Relaxed point defects in TlGa3Mo3O11 (P63mc)

Each is one defect in a periodic cell, named by the atoms that it adds and removes. Nearby atoms may have rearranged, and its site needn't be the most stable one. Unless it was free, the lattice is the bulk crystal's, which may come from another functional.

One interstitial O atom (Ga18Mo18O67Tl6, charge -1, atomic moments summing to 0.9 μB), loosely relaxed in r2SCAN:
109
Lattice="8.5414 4.9314 0 0 9.8628 0 0 0 14.3571" pbc="T T T"
O 5.693 6.572 0.962
O 2.848 11.505 0.963
O 8.54 11.507 0.962
O 1.419 4.107 1.147
O 4.267 4.108 1.132
O 7.116 4.109 1.133
O 2.847 6.576 1.149
O 4.267 9.038 1.148
O 7.118 9.04 1.146
O 5.691 11.505 1.131
O 8.54 6.578 1.15
O 1.424 9.039 1.15
Ga 5.693 9.859 2.249
Ga 0.003 0.001 2.253
Ga 2.843 4.932 2.251
Tl 5.695 13.148 3.387
O 2.852 3.47 3.586
O 1.557 5.671 3.567
O 4.113 5.65 3.589
O 7.276 5.658 3.589
Tl 2.846 8.214 3.586
Tl 8.538 8.221 3.586
O 0 8.402 3.586
O 5.693 8.372 3.564
O 1.289 10.604 3.582
O 4.43 10.593 3.584
O 6.955 10.591 3.586
Ga 2.863 1.652 3.698
Ga 5.691 6.554 3.701
Ga 8.522 11.513 3.698
Ga 2.789 4.953 4.972
Ga 5.688 9.785 4.969
Ga 0.044 9.885 4.972
O 2.935 1.699 5.685
O 5.697 6.539 5.673
O 8.512 11.529 5.671
O 5.733 3.316 5.924
O 1.347 4.094 6.044
O 2.816 6.633 6.042
O 1.514 9.046 6.047
O 4.221 8.981 6.045
O 7.153 8.979 6.041
O 0.05 1.718 6.052
O 3.869 4.322 6.419
O 5.681 11.053 6.398
O 7.555 14.223 6.438
Mo 1.564 2.376 7.13
Mo 5.712 5.044 7.108
Mo 1.265 7.31 7.128
Mo 4.411 7.29 7.121
Mo 6.963 7.302 7.129
Mo 2.839 10.026 7.128
Mo 8.522 10.037 7.119
Mo 4.271 12.319 7.076
Mo 7.215 12.29 7.101
O 0.009 3.274 8.191
O 2.84 8.23 8.19
O 1.451 5.728 8.295
O 5.687 8.254 8.295
O 1.378 10.656 8.301
O 2.812 3.195 8.371
O 5.699 3.294 8.377
O 4.329 5.807 8.405
O 7.054 5.825 8.415
O 0.031 8.126 8.412
O 4.181 10.698 8.367
O 7.191 10.706 8.396
Ga 2.864 4.919 9.392
Ga 5.693 9.882 9.393
Ga 8.515 14.778 9.405
Ga 5.692 13.148 10.502
O 0.001 1.466 10.738
O 1.569 4.197 10.723
O 4.116 4.185 10.712
O 7.26 4.193 10.722
O 2.833 6.397 10.732
O 1.273 9.131 10.737
O 4.418 9.127 10.724
O 6.96 9.118 10.73
O 5.683 11.333 10.712
Tl 5.693 6.572 10.771
Ga 2.845 8.215 10.786
Ga 8.539 8.215 10.783
Tl 2.843 11.502 10.777
Tl 8.54 11.504 10.767
Ga 2.847 4.926 12.096
Ga 8.535 4.927 12.104
Ga 5.69 9.866 12.097
O 0 3.287 12.841
O 5.693 3.286 12.832
O 2.847 8.217 12.839
O 2.839 3.286 13.217
O 1.424 5.751 13.233
O 4.266 5.756 13.217
O 7.122 5.756 13.225
O 0.006 8.218 13.221
O 5.693 8.219 13.229
O 1.422 10.682 13.232
O 4.267 10.677 13.221
O 7.119 10.678 13.217
Mo 1.278 2.549 14.277
Mo 4.422 2.553 14.262
Mo 5.692 4.753 14.262
Mo 1.57 7.482 14.28
Mo 4.123 7.479 14.276
Mo 7.263 7.479 14.28
Mo 2.847 9.69 14.28
Mo 8.539 9.694 14.278
Mo 6.964 12.415 14.26

One interstitial Ga atom (Ga19Mo18O66Tl6, charge +3), loosely relaxed in r2SCAN:
109
Lattice="8.5414 4.9314 0 0 9.8628 0 0 0 14.3571" pbc="T T T"
O 2.848 1.644 1.046
O 0.009 6.583 1.018
O 5.705 6.577 1.018
O 0.016 1.668 1.169
O 1.445 4.096 1.187
O 4.309 4.113 1.173
O 7.116 4.108 1.199
O 2.867 6.588 1.19
O 1.453 9.042 1.167
O 4.271 9.065 1.186
O 7.14 9.051 1.19
O 5.718 11.537 1.173
Ga 0.035 0.02 2.198
Ga 2.883 4.944 2.247
Ga 5.722 9.887 2.248
Ga 2.685 1.555 2.9
Tl 6.115 3.532 3.224
O 1.233 10.572 3.527
O 2.934 3.295 3.569
O 1.571 5.58 3.585
O 4.116 5.604 3.614
O 7.214 5.635 3.554
O 5.619 8.434 3.586
O 6.913 10.621 3.615
O 4.318 10.759 3.565
O 8.49 13.293 3.555
Ga 0.007 6.519 3.682
Ga 5.648 6.611 3.682
Tl 2.827 8.228 3.656
Tl 8.538 8.199 3.653
Ga 4.383 2.532 4.624
Ga 2.786 5.014 5.005
Ga 5.736 9.768 5.005
Ga 0.004 9.862 4.974
O 5.687 6.573 5.685
O 8.537 11.5 5.686
O 2.895 11.533 5.777
O 4.244 4.004 5.986
O 7.081 4.088 6.038
O 5.591 11.538 5.986
O 0.002 1.637 6.06
O 1.421 4.102 6.084
O 2.831 6.605 6.068
O 1.42 9.045 6.063
O 4.264 9.042 6.084
O 7.134 9.011 6.071
Mo 1.542 2.369 7.148
Mo 5.696 5.089 7.125
Mo 1.258 7.313 7.132
Mo 4.412 7.307 7.134
Mo 6.963 7.294 7.131
Mo 8.534 10.029 7.137
Mo 7.256 12.25 7.123
Mo 2.824 10.012 7.151
Mo 4.064 2.347 7.32
O 5.691 3.286 8.222
O 2.83 8.203 8.179
O 8.519 8.21 8.179
O 4.243 5.718 8.301
O 7.094 5.729 8.332
O 1.4 5.761 8.348
O 5.689 8.191 8.35
O 1.389 10.662 8.349
O 7.076 10.676 8.303
O 8.51 13.138 8.334
O 2.794 3.288 8.415
O 4.247 10.637 8.413
Ga 2.83 4.959 9.48
Ga 5.71 9.832 9.48
Ga 8.53 14.785 9.47
Ga 0.011 3.285 10.85
O 1.568 4.216 10.788
O 4.123 4.202 10.759
O 7.272 4.198 10.772
O 2.852 6.41 10.773
O 8.539 6.403 10.769
Tl 0.001 6.578 10.786
Tl 5.7 6.569 10.786
Ga 2.854 8.224 10.849
O 1.277 9.123 10.768
O 4.435 9.114 10.788
O 6.981 9.125 10.773
O 5.701 11.328 10.76
Tl 2.845 11.502 10.836
Ga 5.697 13.148 10.799
Ga 2.857 4.939 12.139
Ga 0.011 9.867 12.136
Ga 5.707 9.865 12.139
O 5.709 13.157 12.848
O 0 3.308 12.881
O 2.866 8.207 12.88
O 2.866 3.293 13.266
O 1.437 5.761 13.281
O 4.287 5.76 13.264
O 7.136 5.754 13.281
O 0.012 8.229 13.276
O 5.709 8.222 13.278
O 1.442 10.693 13.258
O 4.287 10.695 13.269
O 7.134 10.692 13.264
Mo 1.279 2.568 14.284
Mo 0.021 4.777 14.327
Mo 5.7 4.786 14.274
Mo 1.586 7.475 14.321
Mo 4.148 7.49 14.325
Mo 7.267 7.496 14.322
Mo 2.865 9.683 14.286
Mo 4.455 12.433 14.285
Mo 6.996 12.404 14.272

One interstitial Ga atom (Ga19Mo18O66Tl6, charge +1), loosely relaxed in r2SCAN:
109
Lattice="8.5414 4.9314 0 0 9.8628 0 0 0 14.3571" pbc="T T T"
O 0.011 6.587 1.003
O 5.684 6.585 1.002
O 2.848 11.424 0.974
O 1.433 4.092 1.184
O 4.265 4.093 1.18
O 7.076 4.106 1.182
O 8.526 6.579 1.156
O 7.159 9.039 1.179
O 1.474 9.095 1.222
O 4.22 9.091 1.229
O 5.712 11.51 1.168
O 2.848 6.665 1.261
Ga 8.451 4.946 2.193
Ga 2.85 5.011 2.201
Ga 5.786 9.876 2.192
Ga 2.848 9.697 2.436
Tl 5.697 3.337 3.539
Tl 8.533 8.27 3.548
O 1.449 10.621 3.456
O 4.241 10.623 3.461
O 2.85 3.612 3.601
O 1.567 5.749 3.6
O 4.127 5.745 3.603
O 7.335 5.726 3.588
Ga 5.736 6.614 3.616
O 0.039 8.447 3.565
O 5.661 8.446 3.566
O 6.902 10.652 3.59
Ga 8.495 11.546 3.613
Ga 2.841 1.889 3.915
Tl 2.841 7.798 4.04
Ga 2.848 4.912 5.016
Ga 5.709 9.834 4.978
Ga 8.525 14.763 4.978
O 2.846 1.647 5.747
O 5.698 6.585 5.675
O 8.536 11.516 5.674
O 0.027 1.628 6.047
O 5.666 11.49 6.048
O 7.098 13.953 6.047
O 1.422 4.088 6.076
O 4.27 4.09 6.079
O 2.844 6.588 6.052
O 1.431 9.034 6.065
O 4.261 9.033 6.066
O 7.134 9.022 6.05
Mo 5.697 5.098 7.114
Mo 1.244 7.311 7.148
Mo 4.447 7.311 7.147
Mo 6.984 7.296 7.11
Mo 8.535 10.029 7.114
Mo 7.251 12.227 7.11
Mo 1.568 2.371 7.16
Mo 2.845 10.022 7.158
Mo 4.125 12.236 7.161
O 0 3.282 8.167
O 2.846 8.211 8.201
O 5.692 13.144 8.167
O 1.415 5.742 8.328
O 4.274 5.745 8.326
O 7.124 5.738 8.319
O 5.72 8.205 8.338
O 7.11 10.669 8.32
O 8.511 13.138 8.34
O 2.845 3.28 8.369
O 1.418 10.672 8.359
O 4.273 10.672 8.357
Ga 2.842 4.921 9.453
Ga 8.522 4.919 9.453
Ga 5.709 9.853 9.455
O 2.843 6.385 10.72
O 8.508 6.398 10.738
O 1.263 9.114 10.731
O 4.43 9.118 10.735
O 6.981 9.122 10.749
O 5.715 11.329 10.741
O 1.571 4.186 10.755
O 4.119 4.183 10.752
O 7.25 4.195 10.75
Tl 0.01 6.574 10.809
Tl 5.686 6.569 10.806
Ga 2.848 8.208 10.773
Tl 2.845 11.492 10.8
Ga 0.006 3.277 10.85
Ga 5.688 13.139 10.851
Ga 2.845 4.916 12.13
Ga 8.51 4.928 12.122
Ga 5.726 9.861 12.124
O 2.846 8.151 12.768
O 0.007 3.295 12.856
O 5.686 3.292 12.854
O 1.392 0.853 13.159
O 1.431 5.732 13.245
O 4.266 5.735 13.238
O 4.305 10.712 13.178
O 7.139 10.688 13.25
O 8.51 13.165 13.243
O 2.843 3.274 13.252
O 7.102 5.752 13.253
O 5.722 8.235 13.251
Mo 2.845 9.678 14.122
Mo 1.269 2.536 14.285
Mo 0.034 4.765 14.293
Mo 5.666 4.764 14.291
Mo 1.599 7.485 14.272
Mo 4.093 7.483 14.269
Mo 7.252 7.486 14.281
Mo 4.428 12.393 14.287
Mo 6.981 12.421 14.282

One interstitial Ga atom (Ga19Mo18O66Tl6, charge +2, atomic moments summing to 0.9 μB), loosely relaxed in r2SCAN:
109
Lattice="8.5414 4.9314 0 0 9.8628 0 0 0 14.3571" pbc="T T T"
O 0.006 6.583 1.01
O 5.687 6.582 1.008
O 2.847 11.428 0.975
O 1.43 4.1 1.177
O 4.263 4.1 1.174
O 7.082 4.105 1.179
O 2.847 6.635 1.198
O 8.528 6.579 1.158
O 7.153 9.037 1.179
O 1.476 9.087 1.211
O 4.215 9.084 1.214
O 5.707 11.509 1.162
Ga 8.451 4.947 2.204
Ga 2.847 5.003 2.215
Ga 5.783 9.877 2.204
Ga 2.846 9.692 2.44
O 1.453 10.616 3.441
O 4.235 10.618 3.445
Tl 5.696 3.337 3.566
O 2.85 3.61 3.602
O 7.334 5.723 3.592
O 1.571 5.761 3.594
O 4.12 5.757 3.596
Ga 5.737 6.615 3.634
Tl 8.533 8.269 3.573
O 0.041 8.447 3.567
O 5.657 8.447 3.568
O 6.899 10.652 3.592
Ga 8.491 11.546 3.629
Ga 2.84 1.887 3.911
Tl 2.841 7.803 4.037
Ga 2.846 4.909 5.018
Ga 5.714 9.83 4.986
Ga 8.518 14.76 4.987
O 2.845 1.645 5.741
O 5.697 6.584 5.68
O 8.534 11.515 5.678
O 0.027 1.628 6.045
O 2.845 6.602 6.026
O 5.664 11.491 6.045
O 7.092 13.949 6.046
O 1.419 4.09 6.071
O 4.269 4.092 6.077
O 1.433 9.031 6.059
O 4.257 9.03 6.056
O 7.138 9.019 6.051
Mo 5.697 5.095 7.115
Mo 1.243 7.313 7.15
Mo 4.447 7.313 7.149
Mo 6.986 7.295 7.113
Mo 8.536 10.027 7.114
Mo 7.246 12.226 7.109
Mo 1.562 2.375 7.158
Mo 2.845 10.017 7.159
Mo 4.129 12.238 7.16
O 2.845 8.21 8.21
O 8.541 8.214 8.169
O 5.693 13.144 8.169
O 1.423 5.746 8.319
O 4.272 5.747 8.322
O 7.123 5.738 8.319
O 5.72 8.205 8.336
O 7.113 10.67 8.321
O 8.514 13.137 8.334
O 2.846 3.28 8.364
O 1.419 10.672 8.354
O 4.275 10.672 8.352
Ga 2.847 4.92 9.451
Ga 8.526 4.922 9.453
Ga 5.71 9.854 9.453
O 2.845 6.383 10.722
O 8.513 6.399 10.743
O 1.265 9.114 10.734
O 4.431 9.118 10.737
O 5.716 11.33 10.744
Ga 0.006 3.279 10.845
O 1.572 4.188 10.756
O 4.122 4.185 10.756
O 7.256 4.195 10.754
Tl 0.01 6.575 10.787
Tl 5.69 6.57 10.785
Ga 2.85 8.206 10.763
O 6.98 9.124 10.754
Tl 2.848 11.495 10.78
Ga 5.692 13.141 10.845
Ga 2.846 4.915 12.121
Ga 8.51 4.931 12.116
Ga 5.727 9.863 12.116
O 2.847 8.152 12.785
O 0.005 3.295 12.863
O 5.689 3.293 12.863
O 1.389 0.845 13.175
O 1.434 5.742 13.247
O 4.263 5.744 13.243
O 4.309 10.707 13.186
O 2.847 3.272 13.255
O 7.097 5.759 13.259
O 5.708 8.242 13.264
O 7.142 10.691 13.256
O 8.527 13.171 13.259
Mo 2.845 9.697 14.118
Mo 1.272 2.54 14.289
Mo 0.023 4.766 14.3
Mo 5.673 4.766 14.298
Mo 1.577 7.47 14.27
Mo 4.115 7.469 14.267
Mo 7.255 7.483 14.292
Mo 4.424 12.399 14.292
Mo 6.979 12.415 14.29

One interstitial Tl atom (Ga18Mo18O66Tl7, charge +3), loosely relaxed in r2SCAN:
109
Lattice="8.5414 4.9314 0 0 9.8628 0 0 0 14.3571" pbc="T T T"
O 2.824 1.663 0.928
O 5.663 6.583 0.931
O 4.159 4.17 1.038
O 8.522 11.514 0.986
O 1.354 4.116 1.123
O 7.029 4.133 1.109
O 2.805 6.632 1.124
O 8.497 6.584 1.133
O 1.39 9.064 1.114
O 4.238 9.071 1.132
O 7.081 9.055 1.116
O 5.625 11.565 1.107
Ga 2.72 5.007 2.139
Ga 8.509 4.945 2.206
Ga 5.66 9.87 2.206
Tl 5.083 3.589 2.853
Ga 0.129 6.487 2.858
O 0.075 8.269 3.427
O 7.093 10.594 3.437
O 2.872 3.429 3.507
O 4.154 5.639 3.506
O 1.593 5.651 3.51
Tl 0.007 3.306 3.619
O 7.256 5.549 3.61
Tl 2.829 8.193 3.622
O 5.715 8.399 3.559
O 1.269 10.567 3.561
O 4.506 10.662 3.602
Ga 5.736 6.586 3.711
Ga 2.847 11.447 3.725
Tl 6.723 12.582 4.485
Ga 0.098 0.117 4.994
Ga 2.863 4.923 4.951
Ga 5.653 9.73 4.985
O 5.702 6.559 5.681
O 2.865 11.51 5.687
O 8.509 11.528 5.766
O 1.441 4.112 6.034
O 4.341 4.072 6.037
O 2.855 6.564 6.033
O 0.015 1.697 6.056
O 1.434 9.037 6.062
O 4.239 9.008 6.054
O 7.13 9.038 6.062
O 5.741 11.441 6.13
O 7.205 13.974 6.138
Mo 1.586 2.394 7.119
Mo 0.027 5.088 7.129
Mo 5.694 5.11 7.15
Mo 1.302 7.298 7.13
Mo 4.42 7.296 7.114
Mo 6.97 7.311 7.129
Mo 2.853 10.033 7.13
Mo 4.126 2.382 7.151
Mo 7.338 12.202 7.308
O 0.013 3.275 8.166
O 2.868 8.215 8.164
O 1.433 0.831 8.324
O 2.859 3.283 8.332
O 1.471 5.728 8.314
O 4.281 5.752 8.333
O 7.133 5.761 8.329
O 5.693 8.212 8.323
O 4.275 10.672 8.328
O 5.701 13.151 8.298
O 0.08 8.2 8.412
O 7.176 10.627 8.412
Ga 0.021 0.032 9.448
Ga 2.846 4.934 9.445
Ga 5.678 9.831 9.448
Ga 5.689 3.292 10.573
O 1.554 4.21 10.731
O 4.111 4.202 10.719
O 7.264 4.207 10.701
O 2.825 6.413 10.732
O 8.534 6.417 10.738
O 4.404 9.127 10.737
O 5.683 11.333 10.702
Tl 2.841 1.653 10.757
Tl 5.686 6.574 10.758
Ga 2.836 8.224 10.79
Ga 8.532 8.228 10.791
O 6.946 9.107 10.75
O 1.28 9.156 10.75
Tl 8.532 11.513 10.813
Ga 2.816 4.95 12.088
Ga 8.523 4.941 12.084
Ga 5.676 9.872 12.084
O 5.678 3.298 12.765
O 8.503 8.214 12.829
O 2.83 8.252 12.827
O 1.398 0.843 13.217
O 2.801 3.306 13.192
O 1.388 5.773 13.225
O 4.232 5.782 13.194
O 7.088 5.761 13.191
O 5.663 8.229 13.218
O 4.248 10.704 13.189
O 7.084 10.702 13.212
O 8.507 13.17 13.212
Mo 4.358 2.545 14.166
Mo 5.669 4.813 14.171
Mo 1.552 7.52 14.231
Mo 8.499 9.689 14.232
Mo 6.914 12.445 14.212
Mo 1.239 2.549 14.26
Mo 4.103 7.513 14.259
Mo 7.224 7.497 14.268
Mo 2.811 9.717 14.265

One interstitial Tl atom (Ga18Mo18O66Tl7, charge +1, atomic moments summing to 1.8 μB), loosely relaxed in r2SCAN:
109
Lattice="8.5414 4.9314 0 0 9.8628 0 0 0 14.3571" pbc="T T T"
O 2.858 1.65 1.035
O 0 6.597 0.954
O 5.713 6.563 0.955
O 7.213 4.164 1.085
O 0.028 1.693 1.17
O 1.428 4.132 1.16
O 4.359 4.126 1.182
O 2.866 6.574 1.169
O 1.481 9.04 1.168
O 4.295 9.033 1.16
O 7.127 9.057 1.171
O 5.753 11.576 1.182
Ga 2.869 4.936 2.243
Ga 0.105 9.921 2.183
Ga 5.709 9.88 2.243
Ga 2.725 1.577 2.926
Tl 6.207 13.441 2.863
O 2.777 3.355 3.472
O 7.215 5.629 3.548
O 1.248 10.58 3.539
O 4.292 10.592 3.468
O 8.487 13.296 3.548
O 1.56 5.643 3.598
O 4.115 5.572 3.64
O 5.669 8.392 3.598
O 6.885 10.637 3.64
Tl 0.013 3.263 3.657
Tl 2.835 8.246 3.664
Ga 5.642 6.581 3.759
Ga 8.521 11.46 3.76
Tl 4.698 2.713 4.622
Ga 2.739 5.043 5.031
Ga 5.741 9.711 5.032
Ga 8.508 14.773 4.991
O 5.673 6.557 5.722
O 8.516 11.496 5.724
O 2.851 11.508 5.793
O 1.39 4.1 6.082
O 7.021 4.053 6.076
O 8.516 6.542 6.071
O 2.818 6.63 6.095
O 1.384 9.032 6.072
O 4.248 9.016 6.081
O 7.152 8.984 6.097
O 4.137 4.203 6.208
O 5.71 11.341 6.204
Mo 1.542 2.356 7.177
Mo 5.668 5.106 7.191
Mo 1.25 7.32 7.161
Mo 4.406 7.316 7.17
Mo 6.965 7.281 7.16
Mo 2.813 10.018 7.178
Mo 8.538 10.016 7.172
Mo 7.254 12.22 7.19
Mo 4.057 2.342 7.334
O 2.818 8.193 8.219
O 8.505 8.204 8.219
O 5.681 3.281 8.335
O 7.097 5.739 8.381
O 1.409 5.76 8.367
O 4.255 5.783 8.396
O 5.695 8.201 8.369
O 1.371 10.651 8.366
O 7.136 10.655 8.395
O 8.521 13.135 8.382
O 2.727 3.276 8.468
O 4.203 10.583 8.464
Ga 2.814 4.938 9.471
Ga 5.686 9.829 9.472
Ga 8.53 14.785 9.476
Ga 5.69 13.145 10.616
O 4.112 4.198 10.737
O 5.69 11.322 10.738
O 0.004 1.473 10.769
Ga 0.002 3.284 10.83
O 1.547 4.226 10.796
O 7.267 4.196 10.757
O 2.827 6.407 10.769
Tl 5.693 6.562 10.803
Ga 2.848 8.218 10.829
O 1.282 9.129 10.769
O 4.432 9.093 10.795
O 6.966 9.108 10.77
Tl 2.857 11.51 10.83
Tl 8.534 11.508 10.802
Ga 0.029 0.016 12.128
Ga 2.845 4.936 12.124
Ga 5.698 9.857 12.124
O 5.691 13.147 12.777
O 0.007 3.309 12.866
O 2.871 8.213 12.865
O 2.855 3.307 13.248
O 4.27 5.771 13.207
O 7.162 5.791 13.221
O 0.055 8.236 13.219
O 7.133 10.674 13.212
O 1.434 5.765 13.257
O 5.709 8.218 13.255
O 1.451 10.699 13.266
O 4.294 10.68 13.252
Mo 5.704 4.784 14.189
Mo 6.997 12.41 14.187
Mo 1.29 2.585 14.274
Mo 4.471 2.582 14.251
Mo 0.008 4.784 14.298
Mo 1.587 7.482 14.294
Mo 4.147 7.476 14.296
Mo 7.274 7.493 14.295
Mo 2.886 9.686 14.275

One interstitial Tl atom (Ga18Mo18O66Tl7, charge +2, atomic moments summing to 0.9 μB), loosely relaxed in r2SCAN:
109
Lattice="8.5414 4.9314 0 0 9.8628 0 0 0 14.3571" pbc="T T T"
O 2.863 1.653 1.034
O 0.004 6.597 0.958
O 5.715 6.566 0.959
O 7.226 4.172 1.075
O 0.035 1.699 1.175
O 1.433 4.133 1.16
O 4.364 4.127 1.186
O 2.872 6.578 1.172
O 1.488 9.043 1.172
O 4.299 9.038 1.159
O 7.133 9.059 1.175
O 5.757 11.58 1.186
Ga 2.868 4.94 2.237
Ga 0.117 9.928 2.179
Ga 5.712 9.876 2.237
Tl 6.247 13.463 2.836
Ga 2.712 1.57 2.911
O 2.761 3.352 3.477
O 4.28 10.58 3.473
O 1.557 5.642 3.599
O 7.22 5.637 3.551
Tl 2.829 8.228 3.636
Tl 8.535 8.198 3.626
O 5.666 8.39 3.601
O 1.247 10.579 3.552
O 8.497 13.297 3.551
O 4.115 5.552 3.652
Ga 5.636 6.579 3.749
O 6.869 10.647 3.652
Ga 8.516 11.456 3.751
Tl 4.699 2.714 4.549
Ga 2.737 5.027 5.02
Ga 5.726 9.717 5.021
Ga 8.512 14.775 4.982
O 5.669 6.545 5.723
O 8.504 11.499 5.724
O 2.868 11.517 5.811
O 1.397 4.091 6.095
O 8.518 6.548 6.076
O 2.818 6.609 6.097
O 1.39 9.032 6.079
O 4.245 9.026 6.096
O 7.133 8.996 6.101
O 7.03 13.92 6.082
O 4.161 4.113 6.211
O 5.644 11.41 6.209
Mo 1.528 2.358 7.167
Mo 5.677 5.095 7.195
Mo 1.245 7.309 7.159
Mo 4.4 7.299 7.166
Mo 6.953 7.283 7.159
Mo 2.808 10.007 7.169
Mo 8.523 10.022 7.168
Mo 7.251 12.232 7.193
Mo 4.041 12.194 7.357
O 2.818 8.194 8.202
O 8.505 8.204 8.202
O 5.674 3.275 8.341
O 1.407 5.746 8.36
O 7.097 5.742 8.375
O 4.248 5.761 8.383
O 5.682 8.203 8.361
O 1.365 10.648 8.352
O 7.115 10.658 8.383
O 8.524 13.132 8.378
O 2.749 3.254 8.456
O 4.196 10.613 8.456
Ga 2.816 4.954 9.49
Ga 5.7 9.822 9.49
Ga 8.532 14.786 9.486
Ga 5.693 13.147 10.649
O 4.11 4.196 10.737
O 5.689 11.321 10.738
O 0.013 1.475 10.766
Ga 0.004 3.285 10.843
O 1.554 4.22 10.788
O 7.271 4.199 10.758
O 2.829 6.411 10.774
Tl 5.696 6.563 10.815
Ga 2.85 8.22 10.843
O 1.288 9.137 10.767
O 4.431 9.101 10.788
O 6.97 9.107 10.774
Tl 8.536 11.51 10.815
Tl 2.852 11.507 10.872
Ga 0.03 0.017 12.135
Ga 2.847 4.937 12.133
Ga 5.699 9.859 12.133
O 5.694 3.287 12.773
O 0.009 3.312 12.865
O 2.875 8.213 12.865
O 2.858 3.304 13.245
O 4.277 5.77 13.209
O 7.16 5.795 13.218
O 0.057 8.232 13.215
O 4.293 10.684 13.25
O 7.135 10.679 13.214
O 1.437 5.767 13.257
O 5.713 8.22 13.255
O 1.454 10.701 13.265
Mo 4.481 2.588 14.249
Mo 5.71 4.785 14.195
Mo 7.001 12.414 14.192
Mo 1.291 2.588 14.273
Mo 0.012 4.784 14.299
Mo 1.589 7.485 14.296
Mo 4.151 7.479 14.297
Mo 7.277 7.494 14.297
Mo 2.889 9.685 14.274

One interstitial Mo atom (Ga18Mo19O66Tl6, charge +4), loosely relaxed in r2SCAN:
109
Lattice="8.5414 4.9314 0 0 9.8628 0 0 0 14.3571" pbc="T T T"
O 2.832 1.642 0.987
O 5.676 6.565 0.988
O 8.51 11.508 0.967
O 7.096 9.011 1.144
O 1.424 9.052 1.144
O 0.014 1.706 1.197
O 1.424 4.101 1.169
O 4.304 4.074 1.212
O 7.174 4.277 1.176
O 2.84 6.555 1.168
O 4.211 8.974 1.197
O 5.564 11.35 1.176
Mo 6.96 12.404 2.06
Ga 0.114 0.148 2.256
Ga 2.89 4.888 2.252
Ga 5.611 9.665 2.257
O 7.075 10.799 3.233
O 8.407 13.104 3.231
Tl 0.032 3.27 3.605
O 2.931 3.403 3.617
O 1.676 5.594 3.617
O 4.2 5.597 3.616
O 7.317 5.616 3.631
Tl 2.862 8.175 3.604
O 4.475 10.558 3.63
Ga 5.743 6.568 3.725
O 5.799 8.399 3.661
O 1.304 10.482 3.66
Ga 2.862 11.443 3.726
Ga 0.166 6.461 3.905
Tl 5.398 3.445 4.07
Ga 2.829 4.925 5.034
Ga 8.513 5.048 5.079
Ga 5.564 9.809 5.079
O 2.828 1.633 5.721
O 5.681 6.575 5.721
O 8.505 11.512 5.727
O 4.308 4.072 6.034
O 1.393 4.116 6.089
O 7.084 4.102 6.063
O 2.813 6.575 6.091
O 8.515 6.651 6.091
O 1.365 9.032 6.069
O 4.179 9.003 6.091
O 7.083 9.075 6.069
O 5.671 11.517 6.063
Mo 1.551 2.398 7.154
Mo 5.695 5.128 7.178
Mo 1.249 7.313 7.16
Mo 4.379 7.298 7.153
Mo 6.933 7.345 7.155
Mo 2.787 10.027 7.155
Mo 8.514 10.033 7.16
Mo 4.087 12.207 7.179
Mo 7.242 12.242 7.167
O 2.802 8.208 8.203
O 8.516 8.241 8.203
O 2.835 3.296 8.345
O 5.677 3.283 8.287
O 4.246 5.738 8.346
O 1.384 0.833 8.353
O 1.393 5.757 8.372
O 7.107 5.78 8.354
O 5.652 8.225 8.353
O 4.23 10.659 8.355
O 7.093 10.686 8.36
O 8.515 13.15 8.359
Ga 2.813 4.936 9.472
Ga 8.527 4.937 9.467
Ga 5.671 9.849 9.468
Ga 5.675 3.284 10.486
O 4.104 4.188 10.726
O 7.236 4.199 10.728
O 5.662 11.337 10.728
Tl 8.524 11.503 10.743
Tl 2.842 1.646 10.804
O 1.555 4.191 10.775
O 2.829 6.398 10.776
O 8.516 6.413 10.759
Tl 5.676 6.556 10.806
Ga 2.819 8.212 10.827
Ga 8.522 8.225 10.827
O 1.259 9.137 10.762
O 4.387 9.12 10.758
O 6.94 9.112 10.764
Ga 2.831 4.923 12.112
Ga 8.525 4.975 12.098
Ga 5.634 9.831 12.099
O 5.643 3.301 12.831
O 0.003 3.266 12.867
O 2.854 8.204 12.868
O 0.023 8.251 13.191
O 7.088 10.626 13.189
O 1.419 0.83 13.258
O 2.871 3.281 13.267
O 1.408 5.746 13.257
O 4.275 5.711 13.267
O 7.115 5.746 13.266
O 5.672 8.195 13.259
O 4.261 10.667 13.265
Mo 7.053 12.351 14.032
Mo 1.277 2.537 14.299
Mo 4.388 2.564 14.287
Mo 0.008 4.718 14.299
Mo 5.654 4.758 14.287
Mo 1.597 7.474 14.299
Mo 4.121 7.464 14.3
Mo 7.248 7.461 14.289
Mo 2.843 9.695 14.29
